Relaxed surfaces of ZnPbP8 (P4/nmm)

Miller indices refer to the conventional cell with roughly a = 9.5 Å, c = 5.0 Å. A slab's termination, or an adsorbate's site, needn't be the most stable one. Unless it was free, the lattice is the bulk crystal's, which may come from another functional.

A (001) slab (48 P, 6 Pb and 6 Zn atoms), relaxed in r2SCAN:
60
Lattice="9.3918 0 0 0 9.3918 0 0 0 30.6241" pbc="T T F"
Pb 2.348 2.348 7.478
P 4.81 2.348 9.103
P 9.278 2.348 9.103
P 2.348 4.81 9.103
P 2.348 9.278 9.103
P 5.47 5.47 10.003
P 8.618 5.47 10.003
P 5.47 8.618 10.003
P 8.618 8.618 10.003
Zn 7.044 2.348 10.217
Zn 2.348 7.044 10.217
P 0.752 0.752 10.351
P 3.944 0.752 10.351
P 0.752 3.944 10.351
P 3.944 3.944 10.351
P 7.044 0.152 11.264
P 7.044 4.544 11.264
P 0.152 7.044 11.264
P 4.544 7.044 11.264
Pb 2.348 2.348 12.403
Pb 7.044 7.044 13.122
P 4.89 2.348 14.145
P 9.197 2.348 14.145
P 2.348 4.89 14.145
P 2.348 9.197 14.145
Zn 7.044 2.348 15.312
P 5.468 5.468 15.268
P 8.619 5.468 15.268
Zn 2.348 7.044 15.312
P 5.468 8.619 15.268
P 8.619 8.619 15.268
P 0.772 0.772 15.356
P 3.924 0.772 15.356
P 0.772 3.924 15.356
P 3.924 3.924 15.356
P 7.044 0.194 16.479
P 7.044 4.502 16.479
P 0.194 7.044 16.479
P 4.502 7.044 16.479
Pb 2.348 2.348 17.502
Pb 7.044 7.044 18.221
P 4.848 2.348 19.36
P 9.24 2.348 19.36
P 2.348 4.848 19.36
P 2.348 9.24 19.36
P 5.448 5.448 20.273
P 8.64 5.448 20.273
P 5.448 8.64 20.273
P 8.64 8.64 20.273
Zn 7.044 2.348 20.407
Zn 2.348 7.044 20.407
P 0.774 0.774 20.621
P 3.922 0.774 20.621
P 0.774 3.922 20.621
P 3.922 3.922 20.621
P 7.044 0.114 21.521
P 7.044 4.582 21.521
P 0.114 7.044 21.521
P 4.582 7.044 21.521
Pb 7.044 7.044 23.146
